Relaxed crystal structures

Cu2ZrSe2S (C2/m), relaxed in r2SCAN:
{"group": "C2/m", "cell": {"a": 18.924, "b": 3.849, "c": 6.81, "beta": 96.5}, "sites": [["Cu", "4i", 0.0419, 0, 0.1677], ["Cu", "4i", 0.2906, 0, 0.5628], ["Zr", "4i", 0.3558, 0, 0.9564], ["Se", "4i", 0.2459, 0, 0.2183], ["Se", "4i", 0.4182, 0, 0.6383], ["S", "4i", 0.083, 0, 0.8566]]}

Cu4HfSe4 (I-42m), relaxed in r2SCAN:
{"group": "I-42m", "cell": {"a": 5.704, "c": 11.436}, "sites": [["Cu", "4c", 0, 0.5, 0], ["Cu", "4e", 0, 0, 0.2449], ["Hf", "2a", 0, 0, 0], ["Se", "8i", 0.2446, 0.2446, 0.3729]]}

Cu4HfSe4 (P-43m), relaxed in r2SCAN:
{"group": "P-43m", "cell": {"a": 5.706}, "sites": [["Hf", "1a", 0, 0, 0], ["Cu", "3d", 0.5, 0, 0], ["Cu", "1b", 0.5, 0.5, 0.5], ["Se", "4e", 0.2546, 0.2546, 0.2546]]}

AgCuCdSiSe4 (I-4), relaxed in r2SCAN:
{"group": "I-4", "cell": {"a": 5.935, "c": 10.888}, "sites": [["Ag", "2a", 0, 0, 0], ["Si", "2b", 0, 0, 0.5], ["Cu", "2c", 0, 0.5, 0.25], ["Cd", "2d", 0, 0.5, 0.75], ["Se", "8g", 0.2593, 0.2943, 0.1214]]}
